Relaxed structures: Pm-3m HfIr3(100) on F-43m ZnS(100)

2 cells of HfIr3(100) on 2 of ZnS(100), with [01-1] along [001]; the film is strained by −3.3% and −3.3% in the plane and +2.8% along its normal. The learned potential PET-MAD placed the film on the substrate, for up to three pairs of terminations. DFT then relaxed up to 6 Å on each side of the interface, with the rest of the substrate held and the rest of the film rigid, and the same atoms of each slab alone.

The interface (6 Hf, 18 Ir, 14 S and 14 Zn atoms), relaxed in r2SCAN+rVV10:
52
Lattice="3.7975 3.7975 0 -3.7975 3.7975 0 0 0 43.2" pbc="T T F"
S -0.004 1.899 6.607
Zn -0.004 0.452 8.216
Zn -0.002 3.349 8.215
S -1.901 3.801 9.478
S 1.893 3.801 9.48
Zn -1.876 5.699 10.832
Zn 1.87 5.699 10.834
S -0.003 1.899 12.16
S -0.003 5.697 12.189
Zn 0 0 13.515
Zn 0 3.797 13.515
S -1.899 3.798 14.858
S 1.899 3.797 14.858
Zn -1.899 1.899 16.2
Zn 1.899 1.899 16.2
S 0 1.899 17.543
S 0 5.696 17.543
Zn 0 0 18.886
Zn 0 3.797 18.886
S -1.898 3.774 20.196
S 1.899 3.814 20.25
Zn -1.898 5.647 21.516
Zn -1.898 1.943 21.608
S 0.055 1.933 22.909
S -0.053 5.731 22.909
Zn 0.501 3.905 24.265
Zn 3.3 3.904 24.265
S -1.896 2.981 25.273
Ir 1.901 4.746 26.39
Ir 0.027 2.919 26.59
Ir -1.896 4.868 26.617
Ir -0.022 6.716 26.59
Hf 0.008 0.992 28.573
Ir -1.896 2.875 28.557
Ir 1.901 2.918 28.596
Hf -0.003 4.789 28.573
Ir 0.006 2.9 30.614
Ir -1.896 4.8 30.61
Ir 1.901 4.802 30.609
Ir -0.001 6.697 30.614
Hf 0.002 1 32.623
Hf 0.002 4.798 32.623
Ir -1.896 2.899 32.657
Ir 1.901 2.899 32.657
Ir 0.007 2.896 34.664
Ir -1.894 4.797 34.663
Ir 1.904 4.797 34.663
Ir 0.007 6.694 34.664
Ir -1.893 2.894 36.63
Ir 1.904 2.894 36.63
Hf 0.005 0.998 36.668
Hf 0.004 4.796 36.668

The strained slab of Pm-3m HfIr3(100) alone (6 Hf and 18 Ir atoms), relaxed in r2SCAN+rVV10:
24
Lattice="3.7975 3.7975 0 -3.7975 3.7975 0 0 0 23.04" pbc="T T F"
Ir 0.004 2.9 6.477
Ir -1.895 4.8 6.477
Ir 1.903 4.8 6.477
Ir 0.004 6.698 6.477
Hf 0.004 1.002 8.431
Ir -1.895 2.901 8.443
Ir 1.903 2.901 8.443
Hf 0.004 4.799 8.431
Ir 0.004 2.901 10.465
Ir -1.895 4.799 10.465
Ir 1.903 4.799 10.465
Ir 0.004 6.698 10.465
Hf 0.003 1.002 12.478
Ir -1.895 2.901 12.513
Ir 1.903 2.901 12.513
Hf 0.003 4.8 12.478
Ir 0.008 2.898 14.519
Ir -1.892 4.799 14.519
Ir 1.905 4.799 14.519
Ir 0.008 6.696 14.519
Hf 0.006 1 16.523
Ir -1.892 2.897 16.485
Ir 1.906 2.897 16.485
Hf 0.006 4.798 16.523

The interface (6 Hf, 18 Ir, 14 S and 14 Zn atoms), relaxed in r2SCAN+rVV10:
52
Lattice="3.7975 3.7975 0 -3.7975 3.7975 0 0 0 43.2" pbc="T T F"
S -0.004 1.899 6.528
Zn -0.004 0.452 8.137
Zn -0.002 3.349 8.136
S -1.901 3.801 9.399
S 1.893 3.801 9.401
Zn -1.876 5.699 10.753
Zn 1.87 5.699 10.755
S -0.003 1.899 12.081
S -0.003 5.697 12.11
Zn 0 0 13.436
Zn 0 3.797 13.436
S -1.899 3.798 14.779
S 1.899 3.797 14.779
Zn -1.899 1.899 16.121
Zn 1.899 1.899 16.121
S 0 1.899 17.464
S 0 5.696 17.464
Zn 0 0 18.807
Zn 0 3.797 18.807
S -1.899 3.792 20.116
S 1.898 3.793 20.176
Zn -1.901 1.945 21.486
Zn -1.901 5.639 21.485
S -0.002 1.89 22.838
S -0.003 5.687 22.838
Zn 0.497 3.788 24.195
Zn 3.292 3.788 24.194
S -1.904 3.773 25.097
Hf 1.892 2.035 26.623
Hf 1.892 5.513 26.623
Ir -3.715 3.775 26.678
Ir -0.096 3.774 26.679
Ir -0.007 1.875 28.665
Ir -1.906 3.774 28.673
Ir 1.892 3.774 28.663
Ir -0.007 5.673 28.665
Ir 0.001 3.774 30.716
Hf -1.906 5.663 30.705
Hf 1.892 5.682 30.705
Ir -0.015 7.571 30.717
Ir -0.007 1.875 32.743
Ir -1.905 3.774 32.743
Ir 1.892 3.774 32.743
Ir -0.007 5.672 32.743
Hf -1.907 5.674 34.73
Hf 1.891 5.673 34.73
Ir -0.008 3.774 34.766
Ir -0.008 7.572 34.766
Ir -0.007 1.872 36.708
Ir -1.905 3.773 36.706
Ir 1.892 3.773 36.706
Ir -0.007 5.67 36.708

The strained slab of Pm-3m HfIr3(100) alone (6 Hf and 18 Ir atoms), relaxed in r2SCAN+rVV10:
24
Lattice="3.7975 3.7975 0 -3.7975 3.7975 0 0 0 23.04" pbc="T T F"
Ir -0.011 3.765 6.508
Hf -1.909 5.664 6.477
Hf 1.888 5.664 6.477
Ir -0.011 7.563 6.508
Ir -0.01 1.867 8.498
Ir -1.909 3.765 8.498
Ir 1.888 3.766 8.499
Ir -0.011 5.664 8.498
Ir -0.011 3.765 10.527
Hf -1.909 5.664 10.522
Hf 1.888 5.664 10.522
Ir -0.011 7.563 10.527
Ir -0.011 1.867 12.558
Ir -1.909 3.766 12.558
Ir 1.888 3.765 12.558
Ir -0.011 5.664 12.558
Hf -1.91 5.665 14.545
Hf 1.887 5.665 14.545
Ir -0.011 3.766 14.581
Ir -0.011 7.563 14.581
Ir -0.011 1.864 16.522
Ir -1.909 3.765 16.521
Ir 1.888 3.765 16.521
Ir -0.011 5.662 16.522

The interface (6 Hf, 18 Ir, 14 S and 14 Zn atoms), relaxed in r2SCAN+rVV10:
52
Lattice="3.7975 3.7975 0 -3.7975 3.7975 0 0 0 43.2" pbc="T T F"
Zn 1.893 1.901 7.024
S -0.215 1.901 7.224
S 0.205 5.699 7.22
Zn -0.002 0.001 8.611
Zn -0.002 3.801 8.611
S -1.901 3.815 9.963
S 1.896 3.783 9.961
Zn -1.898 1.899 11.301
Zn 1.899 1.901 11.323
S 0 1.899 12.645
S 0 5.696 12.645
Zn 0 0 13.988
Zn 0 3.797 13.988
S -1.899 3.798 15.33
S 1.899 3.797 15.33
Zn -1.899 1.899 16.673
Zn 1.899 1.899 16.673
S 0 1.899 18.015
S 0 5.696 18.015
Zn 0.001 3.797 19.339
Zn 0 0 19.358
S -1.885 3.797 20.683
S 1.886 3.797 20.684
Zn -1.898 1.898 22.026
Zn -1.898 5.695 22.025
S 0.001 1.737 23.344
S 0.001 5.855 23.344
Zn 0.006 3.796 24.297
Hf 0.003 1.627 25.96
Hf -0.008 5.965 25.96
Ir -1.664 3.792 26.393
Ir 1.659 3.8 26.394
Ir 3.795 3.796 28.226
Ir 1.896 1.897 28.295
Ir 1.896 5.695 28.298
Ir -0.003 3.796 28.426
Hf -0.002 1.873 30.338
Hf -0.003 5.719 30.337
Ir -1.895 3.796 30.363
Ir 1.89 3.796 30.363
Ir 1.895 1.897 32.389
Ir -0.003 3.796 32.389
Ir 3.795 3.796 32.389
Ir 1.895 5.695 32.389
Hf -0.004 1.898 34.376
Ir -1.902 3.796 34.412
Ir 1.895 3.796 34.412
Hf -0.004 5.696 34.376
Ir -0.003 3.796 36.352
Ir 3.795 3.796 36.352
Ir -1.902 5.692 36.353
Ir 1.896 5.692 36.353
